Relaxed structures from a DFT study of an O vacancy holding one H in amorphous In-Ga oxide (In:Ga = 1:5)

They can include metastable forms and reference structures, such as a clean host or a free molecule. Learned potentials proposed many of the starting structures, and made any amorphous part.

A periodic cell (Ga60HIn12O107, charge +1), relaxed in r2SCAN:
180
Lattice="12.9808 0 0 0 12.9808 0 0 0 12.9808" pbc="T T T"
O 5.004 12.79 0.003
Ga 0.991 10.444 0.101
O 12.803 11.888 0.102
O 10.31 8.362 0.437
O 8.315 0.709 0.674
O 4.534 2.133 0.749
Ga 0.726 7.348 0.651
O 2.544 7.354 0.787
O 2.062 3.634 0.866
O 12.274 4.333 0.887
O 0.233 1.751 0.966
O 7.657 3.851 1.12
Ga 5.978 6.306 1.056
O 9.069 10.844 1.232
O 5.204 8.027 1.251
Ga 3.895 3.768 1.402
Ga 12.619 0.09 1.488
In 10.705 6.527 1.543
In 10.829 2.806 1.61
O 10.858 0.624 1.707
Ga 7.654 2.09 1.721
Ga 5.103 0.402 1.756
Ga 5.894 9.926 1.753
O 1.504 10.408 1.808
Ga 9.342 12.581 1.834
Ga 10.166 9.506 1.886
O 7.551 6.344 2.03
O 4.796 5.329 2.118
O 12.721 6.904 2.093
Ga 0.665 3.497 2.22
Ga 3.522 8.114 2.186
O 6.024 11.778 2.278
O 10.046 4.774 2.397
O 4.092 9.9 2.386
O 3.474 12.957 2.639
O 6.309 1.457 2.768
Ga 2.866 11.196 2.841
Ga 8.114 4.704 2.875
O 11.099 10.679 2.904
O 8.989 2.506 2.996
O 9.939 7.987 3.04
O 0.297 12.598 3.091
O 7.107 9.617 3.236
O 11.98 3.012 3.336
O 3.683 3.23 3.265
O 1.183 4.93 3.369
O 8.657 12.305 3.547
O 1.376 2.235 3.582
In 0.067 10.485 3.621
Ga 0.852 6.852 3.738
O 2.609 7.56 3.689
In 7.819 7.639 3.681
Ga 3.016 1.412 3.813
Ga 7.014 11.483 3.777
O 6.58 4.03 3.874
Ga 5.185 5.28 3.946
O 12.771 8.432 4.214
In 10.98 4.575 4.342
O 2.013 10.538 4.341
In 12.673 1.155 4.384
O 8.708 5.727 4.352
O 5.914 6.927 4.423
Ga 6.207 2.329 4.519
Ga 2.441 4.086 4.481
Ga 11.039 8.061 4.65
Ga 9.3 1.876 4.718
In 10.185 11.562 4.846
O 10.664 0.723 4.911
O 4.625 1.458 4.947
O 3.777 5.28 5.143
O 2.608 0.086 5.222
O 6.14 12.055 5.33
O 7.662 1.552 5.448
O 11.168 6.357 5.414
O 10.11 9.412 5.423
O 12.197 11.453 5.39
O 9.637 3.557 5.642
O 1.076 6.251 5.567
Ga 4.392 12.634 5.717
O 8.045 7.736 5.923
O 2.391 2.996 6.049
In 2.94 7.143 5.953
Ga 2.179 10.457 6.145
O 12.175 3.932 6.221
Ga 6.214 7.302 6.224
O 3.937 10.871 6.34
O 0.258 1.221 6.357
In 8.841 5.738 6.394
O 8.697 11.324 6.391
O 5.89 3.059 6.504
Ga 8.606 9.425 6.553
Ga 4.086 2.565 6.715
Ga 12.82 5.622 6.736
O 4.658 8.079 6.729
O 1.593 8.803 6.71
Ga 1.889 0.467 6.909
O 6.741 9.714 7.01
Ga 6.952 11.654 7.001
O 6.81 5.782 7.163
Ga 12.499 11.565 7.151
Ga 7.552 1.973 7.278
Ga 0.584 2.799 7.313
Ga 10.605 3.401 7.295
O 1.343 11.687 7.299
O 4.053 0.71 7.373
Ga 4.888 9.776 7.568
O 9.464 1.918 7.689
Ga 0.224 8.491 7.906
O 7.116 0.32 8.043
Ga 5.877 4.413 8.008
O 0.908 4.488 8.027
O 10.1 5.114 8.011
O 12.231 6.881 7.973
O 12.043 9.95 7.967
H 11.654 12.716 7.962
O 2.821 6.559 8.101
O 4.066 3.825 8.158
O 9.17 9.024 8.294
O 11.896 2.493 8.437
O 5.544 11.374 8.372
O 1.713 1.592 8.454
O 7.17 3.184 8.663
Ga 2.582 4.829 8.674
Ga 10.535 0.863 8.778
O 3.531 9.452 8.918
Ga 4.542 12.789 8.928
O 9.538 12.282 9.205
In 10.405 10.347 9.278
Ga 11.081 6.152 9.352
Ga 2.864 7.806 9.409
O 1.028 8.33 9.585
Ga 8.105 8.457 9.645
O 2.857 12.265 9.6
Ga 7.78 12.842 9.707
O 5.705 5.249 9.774
O 6.429 8 10.011
Ga 1.66 0.643 10.056
O 8.852 6.787 10.223
Ga 11.897 2.889 10.258
Ga 2.976 10.571 10.31
O 5.259 0.226 10.538
O 12.908 0.323 10.464
O 10.565 1.661 10.478
Ga 7.059 2.882 10.457
O 2.782 4.848 10.512
O 11.573 4.755 10.531
O 11.421 7.607 10.574
Ga 7.099 6.101 10.661
O 11.802 10.458 10.762
O 7.295 11.489 10.821
O 7.934 1.319 10.856
Ga 12.893 8.931 10.934
Ga 4.519 4.431 10.957
O 9.163 9.285 10.989
O 5.307 2.789 11.067
O 3.538 7.508 11.106
O 7.812 4.374 11.217
O 1.504 10.338 11.337
O 0.345 3.131 11.399
O 4.418 10.329 11.406
Ga 11.913 12.172 11.48
O 2.583 1.372 11.58
Ga 9.928 7.59 11.721
Ga 5.66 11.629 11.737
In 5.362 8.479 11.836
Ga 9.434 1.185 12
Ga 4.484 1.337 11.976
O 10.122 12.417 12.008
Ga 12.668 4.743 12.117
Ga 2.774 6.143 12.141
O 0.866 6.152 12.189
O 6.49 6.702 12.312
In 8.573 10.79 12.272
Ga 1.441 2.321 12.677
O 9.899 2.852 12.738
Ga 8.836 4.383 12.714
O 4.182 5.026 12.693
O 9.87 5.907 12.684
O 0.047 8.832 12.801
O 6.519 10.094 12.933

A periodic cell (Ga60HIn12O107, charge +1), relaxed in HSE06:
180
Lattice="12.9808 0 0 0 12.9808 0 0 0 12.9808" pbc="T T T"
O 5.019 12.799 0.004
Ga 0.977 10.444 0.094
O 12.781 11.877 0.099
O 10.312 8.347 0.44
Ga 0.72 7.343 0.642
O 8.319 0.716 0.685
O 4.529 2.129 0.746
O 2.535 7.371 0.778
O 2.055 3.607 0.875
O 12.284 4.289 0.893
O 0.245 1.719 0.969
O 7.688 3.854 1.144
Ga 5.986 6.335 1.088
O 9.083 10.845 1.214
O 5.196 8.038 1.279
Ga 3.889 3.762 1.389
Ga 12.607 0.076 1.488
In 10.828 2.801 1.624
In 10.692 6.531 1.557
O 10.851 0.622 1.699
Ga 7.671 2.094 1.736
Ga 5.103 0.406 1.757
Ga 5.881 9.931 1.757
O 1.486 10.436 1.799
Ga 9.339 12.577 1.834
Ga 10.162 9.502 1.879
O 7.559 6.355 2.049
O 4.817 5.312 2.102
O 12.716 6.883 2.075
Ga 0.67 3.486 2.228
Ga 3.504 8.136 2.176
O 6.014 11.777 2.288
O 10.057 4.781 2.419
O 4.069 9.918 2.362
O 3.474 12.968 2.641
O 6.314 1.462 2.761
Ga 2.851 11.213 2.827
Ga 8.121 4.713 2.889
O 11.092 10.66 2.908
O 9.004 2.5 3.009
O 9.927 7.989 3.037
O 0.259 12.596 3.101
O 7.092 9.611 3.238
O 11.975 3.007 3.344
O 3.676 3.235 3.259
O 1.177 4.923 3.378
O 8.658 12.274 3.54
O 1.373 2.224 3.577
In 0.056 10.49 3.623
Ga 0.85 6.853 3.726
O 2.601 7.569 3.675
In 7.817 7.645 3.697
Ga 3.019 1.423 3.818
Ga 7.008 11.475 3.779
O 6.586 4.026 3.88
Ga 5.188 5.271 3.932
O 12.762 8.435 4.178
In 10.985 4.57 4.349
O 1.999 10.562 4.329
In 12.664 1.164 4.375
O 8.707 5.735 4.37
O 5.927 6.909 4.423
Ga 6.222 2.322 4.518
Ga 2.451 4.094 4.474
Ga 11.039 8.062 4.639
Ga 9.314 1.878 4.732
In 10.175 11.547 4.845
O 10.663 0.71 4.902
O 4.635 1.466 4.946
O 3.776 5.299 5.12
O 2.625 0.098 5.227
O 6.141 12.058 5.332
O 11.203 6.353 5.383
O 10.093 9.389 5.425
O 12.171 11.418 5.398
O 7.675 1.56 5.453
O 9.648 3.563 5.647
O 1.088 6.272 5.554
Ga 4.4 12.644 5.727
In 2.941 7.154 5.938
O 8.031 7.729 5.942
O 2.413 2.995 6.03
Ga 2.18 10.471 6.127
O 12.173 3.939 6.229
Ga 6.206 7.28 6.222
O 0.261 1.241 6.337
O 3.935 10.876 6.329
In 8.829 5.736 6.402
O 8.698 11.31 6.386
O 5.906 3.043 6.522
Ga 8.599 9.417 6.568
Ga 4.098 2.563 6.71
Ga 12.834 5.626 6.706
O 4.66 8.083 6.709
O 1.596 8.819 6.698
Ga 1.878 0.475 6.893
O 6.737 9.725 7.011
Ga 6.956 11.653 6.997
Ga 12.494 11.554 7.148
O 6.809 5.767 7.162
Ga 7.551 1.969 7.286
Ga 0.579 2.801 7.313
Ga 10.609 3.418 7.302
O 1.333 11.696 7.272
O 4.063 0.718 7.376
Ga 4.886 9.783 7.553
O 9.471 1.934 7.693
Ga 0.237 8.5 7.898
O 7.142 0.31 8.047
Ga 5.887 4.401 8.019
O 0.93 4.491 7.996
O 10.115 5.139 8.007
O 12.268 6.878 7.959
O 12.042 9.947 7.973
H 11.664 12.718 7.962
O 4.075 3.84 8.138
O 2.825 6.576 8.087
O 9.144 9.04 8.319
O 1.703 1.581 8.444
O 11.899 2.505 8.44
O 5.537 11.386 8.354
Ga 2.595 4.844 8.648
O 7.173 3.176 8.678
Ga 10.533 0.876 8.78
O 3.54 9.454 8.92
Ga 4.534 12.786 8.926
O 9.555 12.284 9.203
Ga 11.158 6.141 9.339
In 10.403 10.346 9.276
Ga 2.869 7.811 9.403
O 1.03 8.336 9.578
O 2.849 12.26 9.592
Ga 8.101 8.46 9.682
Ga 7.801 12.844 9.712
O 5.711 5.238 9.788
O 6.422 8.015 10.04
Ga 1.657 0.638 10.051
Ga 11.908 2.882 10.261
O 8.809 6.8 10.284
Ga 2.977 10.573 10.31
O 5.238 0.219 10.54
O 12.911 0.313 10.469
O 10.571 1.665 10.479
Ga 7.054 2.886 10.472
O 11.606 4.75 10.53
O 2.786 4.868 10.48
O 11.417 7.598 10.559
Ga 7.076 6.104 10.697
O 11.804 10.46 10.745
O 7.295 11.508 10.834
O 7.942 1.325 10.855
Ga 12.897 8.942 10.923
Ga 4.504 4.422 10.953
O 9.174 9.296 11.001
O 5.298 2.784 11.063
O 3.53 7.516 11.103
O 7.792 4.373 11.253
O 1.508 10.337 11.338
O 0.348 3.112 11.408
O 4.416 10.335 11.407
Ga 11.904 12.168 11.476
O 2.578 1.362 11.577
Ga 9.936 7.574 11.723
Ga 5.655 11.635 11.736
In 5.348 8.489 11.836
Ga 9.434 1.186 12.007
Ga 4.477 1.334 11.977
O 10.114 12.419 11.996
Ga 12.684 4.717 12.134
Ga 2.769 6.148 12.13
O 0.868 6.132 12.201
O 6.431 6.703 12.329
In 8.563 10.789 12.271
Ga 1.439 2.297 12.687
Ga 8.847 4.377 12.724
O 4.131 4.997 12.682
O 9.887 5.895 12.701
O 9.901 2.844 12.754
O 0.052 8.824 12.784
O 6.508 10.092 12.935

A periodic cell (Ga60HIn12O107, net moment 1 μB), relaxed in r2SCAN:
180
Lattice="12.9808 0 0 0 12.9808 0 0 0 12.9808" pbc="T T T"
O 12.679 11.887 0.027
O 6.448 9.861 0.148
Ga 1.009 10.589 0.054
O 10.6 8.309 0.432
O 8.243 0.741 0.578
O 12.028 4.665 0.686
Ga 0.813 7.45 0.671
O 4.605 2.106 0.841
O 2.617 7.309 0.842
O 0.019 1.876 0.879
O 2.02 3.468 0.888
O 9.195 10.836 0.947
O 7.517 3.849 1.069
Ga 5.968 6.162 1.061
Ga 12.465 0.134 1.346
O 5.261 7.872 1.415
In 10.899 2.876 1.513
Ga 3.853 3.713 1.454
In 10.855 6.408 1.457
O 10.732 0.66 1.685
Ga 7.595 2.087 1.68
Ga 9.241 12.552 1.684
Ga 5.132 0.365 1.824
Ga 10.158 9.46 1.788
O 1.573 10.401 1.751
Ga 5.903 9.757 1.917
O 7.515 6.253 2.083
O 12.828 6.952 2.105
O 4.765 5.264 2.203
Ga 0.787 3.29 2.342
Ga 3.591 7.979 2.272
O 5.995 11.693 2.325
O 10.033 4.752 2.378
O 4.115 9.778 2.51
O 3.478 12.897 2.657
O 6.346 1.413 2.83
Ga 2.921 11.125 2.842
Ga 8.132 4.62 2.875
O 11.068 10.588 2.863
O 0.226 12.563 2.882
O 8.887 2.578 2.987
O 9.959 7.946 3.003
O 11.999 3.005 3.267
O 3.56 3.176 3.304
O 7.178 9.571 3.32
O 1.186 4.853 3.373
O 8.632 12.247 3.417
In 0.1 10.468 3.461
O 1.3 1.982 3.579
Ga 0.864 6.832 3.75
O 2.62 7.515 3.747
In 7.887 7.563 3.682
Ga 2.99 1.354 3.845
Ga 7.019 11.444 3.84
O 6.59 4.029 3.877
Ga 5.266 5.339 4.027
O 12.851 8.463 4.201
In 12.579 0.955 4.337
In 10.969 4.555 4.304
O 2.013 10.562 4.343
O 8.774 5.646 4.373
Ga 2.492 4.203 4.522
O 5.989 6.982 4.517
Ga 6.136 2.371 4.598
Ga 11.111 8.061 4.567
Ga 9.217 1.86 4.657
In 10.193 11.507 4.694
O 10.551 0.671 4.823
O 4.605 1.355 4.871
O 12.278 11.551 5.142
O 3.806 5.35 5.164
O 2.559 0.096 5.35
O 11.34 6.347 5.289
O 6.082 11.959 5.388
O 10.303 9.412 5.474
O 7.618 1.584 5.569
O 9.671 3.47 5.615
O 1.121 6.194 5.57
Ga 4.373 12.653 5.782
O 8.172 7.703 5.925
O 2.313 3.03 6.01
In 2.922 7.164 6
O 8.523 11.151 6.067
O 5.574 3.324 6.249
O 12.214 3.956 6.176
Ga 2.103 10.455 6.154
O 0.081 1.269 6.346
Ga 6.271 7.53 6.31
In 8.699 5.623 6.401
Ga 8.754 9.354 6.523
O 3.831 10.937 6.504
Ga 12.759 5.686 6.694
Ga 3.969 2.574 6.755
O 4.589 8.105 6.756
O 1.589 8.783 6.75
Ga 1.595 0.362 6.89
Ga 12.265 11.381 6.951
Ga 6.952 11.495 7.016
O 6.683 9.498 7.076
Ga 0.661 2.885 7.175
Ga 10.688 3.401 7.219
O 6.75 5.86 7.191
H 10.79 11.977 7.176
O 1.106 11.611 7.271
O 4.361 0.804 7.353
Ga 7.853 1.695 7.402
Ga 4.811 9.765 7.634
O 9.69 1.825 7.704
Ga 5.804 4.384 7.849
O 10.064 5.056 7.908
O 12.051 9.818 7.93
O 0.927 4.524 8.018
O 12.162 6.872 7.996
Ga 0.242 8.431 7.973
O 7.549 0.022 8.154
O 3.996 3.808 8.213
O 2.77 6.631 8.193
O 1.763 1.543 8.349
O 9.196 9.199 8.324
O 12.027 2.611 8.448
O 5.606 11.36 8.401
O 7.068 3.013 8.45
Ga 2.563 4.888 8.728
Ga 10.886 1.085 8.886
Ga 4.548 12.798 8.857
O 3.516 9.493 9.014
In 10.524 10.683 9.097
Ga 10.826 6.235 9.313
O 11.699 12.516 9.293
Ga 2.813 7.867 9.518
Ga 8.181 8.456 9.612
O 2.929 12.326 9.564
O 5.79 5.078 9.723
O 0.981 8.394 9.695
O 8.953 6.727 9.927
O 6.504 7.878 9.969
Ga 7.16 12.96 9.98
Ga 1.868 0.794 10.062
Ga 11.973 3.159 10.233
O 5.398 0.443 10.337
Ga 7.077 3.006 10.305
Ga 3.105 10.672 10.411
O 10.64 1.951 10.505
O 11.535 4.942 10.485
Ga 7.143 6.088 10.541
O 2.85 4.919 10.552
O 11.331 7.608 10.642
O 8.003 1.453 10.716
O 11.631 10.427 10.931
Ga 4.562 4.434 10.998
O 7.968 4.415 11.04
Ga 12.689 8.869 10.974
O 0.38 0.762 11.099
O 7.42 11.593 11.141
O 5.47 2.868 11.22
O 3.591 7.55 11.166
Ga 12.118 12.337 11.223
O 0.437 3.418 11.337
O 8.781 8.985 11.299
O 1.586 10.739 11.34
O 4.628 10.352 11.36
O 2.801 1.614 11.518
Ga 9.866 7.577 11.814
In 5.472 8.409 11.824
O 10.318 12.692 11.84
Ga 9.436 1.334 11.922
In 9.285 10.885 11.871
Ga 4.615 1.409 12.036
Ga 12.682 4.987 12.022
Ga 2.832 6.169 12.19
O 0.94 6.312 12.152
Ga 5.905 11.367 12.211
O 6.454 6.545 12.268
Ga 1.298 2.264 12.518
Ga 8.698 4.422 12.709
O 9.577 6.012 12.75
O 0.227 8.915 12.746
O 9.791 2.932 12.778
O 4.181 4.989 12.758
O 5.132 12.824 12.966

A periodic cell (Ga60HIn12O107, net moment 1 μB), relaxed in HSE06:
180
Lattice="12.9808 0 0 0 12.9808 0 0 0 12.9808" pbc="T T T"
Ga 1 10.592 0.042
O 12.682 11.898 0.01
O 6.386 9.839 0.149
O 10.622 8.29 0.443
O 8.251 0.736 0.595
O 11.994 4.681 0.649
Ga 0.818 7.451 0.67
O 4.596 2.1 0.837
O 2.624 7.338 0.832
O 0.02 1.868 0.876
O 2.014 3.454 0.908
O 9.209 10.828 0.932
O 7.547 3.838 1.095
Ga 5.987 6.199 1.096
Ga 12.458 0.133 1.336
Ga 3.855 3.708 1.444
In 10.929 2.885 1.503
In 10.858 6.397 1.46
O 5.272 7.867 1.533
O 10.73 0.664 1.67
Ga 7.618 2.08 1.703
O 1.543 10.436 1.746
Ga 9.252 12.54 1.687
Ga 5.131 0.366 1.823
Ga 10.162 9.451 1.782
Ga 5.88 9.744 1.931
O 7.535 6.247 2.101
O 12.839 6.925 2.096
O 4.793 5.238 2.185
Ga 3.57 8.002 2.282
O 5.986 11.687 2.321
Ga 0.813 3.275 2.376
O 10.053 4.748 2.396
O 4.08 9.801 2.486
O 3.48 12.906 2.66
O 6.347 1.411 2.826
Ga 2.896 11.145 2.83
Ga 8.145 4.611 2.891
O 11.057 10.578 2.863
O 0.188 12.568 2.884
O 8.89 2.58 3.014
O 9.945 7.945 2.997
O 12.011 3.006 3.26
O 3.548 3.172 3.297
O 7.159 9.565 3.329
O 1.189 4.843 3.395
O 8.633 12.212 3.412
In 0.085 10.478 3.457
O 1.301 1.957 3.59
O 2.606 7.52 3.748
In 7.887 7.561 3.689
Ga 0.855 6.835 3.753
Ga 7.009 11.437 3.827
Ga 2.999 1.355 3.854
O 6.595 4.024 3.885
Ga 5.276 5.337 4.014
O 12.837 8.471 4.165
In 12.565 0.956 4.332
In 10.977 4.545 4.309
O 1.992 10.587 4.333
O 8.779 5.644 4.388
Ga 2.511 4.206 4.523
O 6.011 6.963 4.527
Ga 11.106 8.06 4.548
Ga 6.148 2.369 4.606
Ga 9.225 1.864 4.678
In 10.184 11.494 4.699
O 10.546 0.661 4.811
O 4.618 1.358 4.873
O 3.813 5.364 5.143
O 12.257 11.534 5.138
O 11.377 6.343 5.244
O 2.582 0.104 5.36
O 6.099 11.958 5.389
O 10.286 9.396 5.462
O 7.627 1.596 5.587
O 9.691 3.468 5.615
O 1.125 6.217 5.571
Ga 4.39 12.659 5.788
O 8.169 7.699 5.936
O 2.329 3.034 6.008
In 2.922 7.172 5.988
Ga 2.102 10.464 6.138
O 8.551 11.149 6.114
O 12.213 3.964 6.186
O 0.091 1.281 6.327
O 5.584 3.32 6.261
Ga 6.271 7.525 6.311
In 8.683 5.626 6.402
Ga 8.757 9.345 6.535
O 3.833 10.935 6.478
Ga 12.766 5.689 6.683
O 4.589 8.108 6.734
O 1.588 8.795 6.739
Ga 3.979 2.576 6.758
Ga 1.594 0.369 6.878
Ga 12.264 11.377 6.942
Ga 6.963 11.491 7.018
O 6.68 9.496 7.07
Ga 0.664 2.888 7.168
Ga 10.688 3.414 7.227
O 6.75 5.856 7.197
O 1.101 11.621 7.248
H 10.799 11.995 7.18
O 4.368 0.81 7.356
Ga 7.849 1.697 7.421
Ga 4.808 9.77 7.609
O 9.684 1.842 7.712
Ga 5.811 4.381 7.859
O 10.058 5.074 7.891
O 12.05 9.819 7.92
O 0.939 4.526 7.999
O 12.166 6.872 7.985
Ga 0.242 8.435 7.959
O 7.544 0.027 8.174
O 4.002 3.822 8.204
O 2.773 6.643 8.176
O 1.758 1.539 8.341
O 9.199 9.189 8.333
O 12.021 2.614 8.45
O 5.599 11.365 8.374
O 7.066 3.012 8.472
Ga 2.569 4.901 8.706
Ga 10.872 1.095 8.889
Ga 4.557 12.801 8.854
O 3.522 9.494 9.001
In 10.532 10.674 9.094
Ga 10.835 6.232 9.312
O 11.657 12.518 9.292
Ga 2.808 7.875 9.5
Ga 8.216 8.433 9.63
O 2.935 12.336 9.557
O 5.795 5.071 9.743
O 0.978 8.397 9.68
O 8.967 6.71 9.953
O 6.536 7.865 9.981
Ga 7.16 12.968 10
Ga 1.861 0.791 10.055
Ga 11.977 3.146 10.238
O 5.398 0.436 10.338
Ga 7.059 3.011 10.325
Ga 3.112 10.679 10.392
O 10.633 1.955 10.509
O 2.847 4.942 10.524
O 11.553 4.935 10.466
Ga 7.135 6.084 10.578
O 11.343 7.596 10.648
O 7.992 1.463 10.74
O 11.653 10.426 10.909
Ga 4.539 4.427 10.991
Ga 12.696 8.865 10.967
O 0.361 0.756 11.064
O 7.936 4.415 11.086
O 3.589 7.56 11.149
O 5.436 2.856 11.204
O 7.411 11.603 11.164
Ga 12.105 12.337 11.211
O 0.432 3.412 11.346
O 8.807 8.981 11.309
O 4.649 10.361 11.312
O 1.618 10.732 11.349
O 2.78 1.598 11.528
Ga 9.885 7.569 11.826
In 5.466 8.424 11.769
O 10.307 12.686 11.832
Ga 9.433 1.33 11.934
In 9.271 10.891 11.862
Ga 4.598 1.403 12.04
Ga 12.689 4.993 12.005
Ga 2.835 6.185 12.181
O 0.949 6.306 12.162
Ga 5.891 11.363 12.219
O 6.402 6.57 12.288
Ga 1.299 2.273 12.531
Ga 8.712 4.412 12.732
O 4.131 4.965 12.742
O 0.239 8.91 12.735
O 9.796 2.921 12.793
O 9.556 6.018 12.768
O 5.122 12.821 12.967

A periodic cell (Ga60HIn12O107, charge -1), relaxed in r2SCAN:
180
Lattice="12.9808 0 0 0 12.9808 0 0 0 12.9808" pbc="T T T"
O 12.744 11.809 0.08
O 6.386 9.837 0.171
O 10.727 8.438 0.396
Ga 0.649 7.428 0.557
O 8.394 0.775 0.662
O 4.513 2.091 0.754
O 2.471 7.359 0.799
O 0.32 1.677 0.877
O 2.084 3.621 0.853
O 12.33 4.241 0.919
O 9.116 10.912 0.876
O 7.62 3.853 1.113
Ga 5.918 6.215 1.059
Ga 12.596 0.078 1.41
O 5.148 7.876 1.448
Ga 3.882 3.706 1.453
Ga 7.649 2.089 1.709
In 10.792 2.849 1.659
In 10.665 6.672 1.674
Ga 10.075 9.576 1.738
O 1.475 10.364 1.74
Ga 9.388 12.531 1.741
Ga 5.042 0.397 1.76
O 10.872 0.668 1.778
Ga 5.793 9.754 1.917
O 12.755 6.878 2.033
O 7.446 6.265 2.107
Ga 0.665 3.465 2.204
O 4.764 5.234 2.177
Ga 3.456 8.031 2.218
O 5.891 11.725 2.272
O 10.088 4.836 2.431
O 3.994 9.821 2.457
O 3.396 12.926 2.62
O 6.308 1.424 2.743
O 9.649 8.122 2.795
O 10.995 10.782 2.766
Ga 2.797 11.165 2.82
Ga 8.123 4.676 2.915
O 8.931 2.605 3.02
O 0.291 12.572 3.015
O 3.628 3.156 3.277
O 11.953 3.015 3.357
O 1.141 4.902 3.431
O 7.002 9.61 3.365
O 8.602 12.227 3.427
O 1.313 2.166 3.538
In 12.953 10.469 3.48
Ga 0.808 6.843 3.738
O 2.58 7.484 3.728
In 7.838 7.639 3.714
Ga 6.936 11.495 3.747
Ga 2.937 1.351 3.849
O 6.576 3.995 3.91
Ga 5.231 5.277 3.978
O 12.706 8.416 4.098
In 12.568 1.108 4.298
O 1.923 10.505 4.298
In 11.017 4.639 4.379
O 8.723 5.727 4.377
Ga 6.166 2.289 4.514
Ga 2.446 4.053 4.469
O 5.918 6.92 4.499
Ga 9.273 1.935 4.734
O 10.57 0.703 4.845
In 10.114 11.555 4.768
O 4.596 1.369 4.855
O 3.783 5.24 5.154
O 2.572 0.015 5.297
O 9.966 9.397 5.3
O 12.137 11.395 5.25
O 6.181 12.089 5.348
O 7.641 1.56 5.449
Ga 11.387 8.225 5.352
O 9.67 3.569 5.647
O 1.002 6.365 5.65
O 11.141 6.383 5.599
Ga 4.406 12.648 5.754
In 3.022 7.093 5.913
O 2.394 2.909 5.962
O 8.07 7.692 6.044
O 12.197 3.895 6.143
Ga 2.233 10.384 6.072
O 0.118 1.199 6.28
Ga 6.262 7.255 6.299
In 8.893 5.729 6.422
O 3.966 10.871 6.355
O 5.829 3.041 6.476
O 8.809 11.378 6.537
Ga 8.588 9.425 6.581
Ga 4.035 2.538 6.745
O 1.946 8.711 6.728
Ga 1.56 0.214 6.837
Ga 12.864 5.479 6.806
O 4.718 7.989 6.879
O 12.217 8.954 6.895
O 6.744 9.767 6.874
Ga 12.347 10.855 6.969
Ga 7.01 11.699 7.022
O 6.832 5.703 7.168
O 1.152 11.418 7.218
O 4.263 0.75 7.332
Ga 7.479 1.985 7.286
Ga 0.608 2.715 7.261
Ga 10.623 3.38 7.317
Ga 4.933 9.767 7.571
O 9.363 2.016 7.728
Ga 0.543 8.037 7.791
O 1.076 4.379 7.913
Ga 5.842 4.405 8.015
O 10.071 5.063 8.039
O 7.104 0.341 8.068
O 4.035 3.87 8.143
O 2.585 6.645 8.212
O 12.405 6.564 8.222
H 11.432 0.172 8.292
O 1.724 1.422 8.296
O 12.007 2.73 8.418
O 9.209 9.231 8.353
O 5.638 11.337 8.418
In 10.469 10.939 8.583
O 7.06 3.161 8.691
Ga 2.591 4.874 8.749
Ga 10.221 0.883 8.914
Ga 4.674 12.837 8.855
O 3.63 9.49 8.992
Ga 10.962 6.078 9.439
Ga 2.836 7.923 9.486
O 0.996 8.584 9.53
O 3.01 12.32 9.492
O 9.204 12.325 9.537
Ga 8.287 8.473 9.69
O 5.714 5.288 9.778
Ga 7.34 12.936 9.929
Ga 1.788 0.639 9.996
O 6.572 7.965 9.984
O 8.979 6.734 10.11
Ga 11.973 2.904 10.229
Ga 3.131 10.691 10.34
O 5.47 0.471 10.357
O 0.071 0.524 10.534
O 10.49 1.883 10.452
Ga 7.079 2.968 10.493
O 2.822 4.865 10.573
Ga 7.167 6.144 10.609
O 11.39 7.574 10.612
O 11.585 10.559 10.606
O 11.517 4.739 10.655
Ga 12.63 8.96 10.763
O 7.931 1.428 10.945
Ga 4.574 4.535 11.034
O 3.528 7.54 11.148
O 5.376 2.915 11.219
O 7.885 4.452 11.194
O 7.307 11.565 11.166
O 8.949 9.096 11.296
O 1.625 10.889 11.304
O 0.431 3.182 11.364
O 4.545 10.333 11.424
Ga 12.122 12.216 11.364
O 2.709 1.428 11.488
Ga 9.968 7.625 11.84
In 5.436 8.431 11.782
In 9.22 11.048 11.776
Ga 4.594 1.352 11.923
Ga 9.48 1.35 11.995
O 10.425 12.715 12.028
Ga 12.676 4.715 12.161
O 0.847 6.146 12.179
Ga 2.751 6.174 12.201
Ga 5.849 11.352 12.238
O 6.484 6.656 12.308
O 0.294 8.897 12.505
Ga 1.505 2.306 12.614
O 9.916 2.98 12.788
Ga 8.807 4.468 12.76
O 4.21 5.125 12.758
O 9.762 6.031 12.821
O 5.05 12.81 12.942
Ga 1.09 10.512 12.976
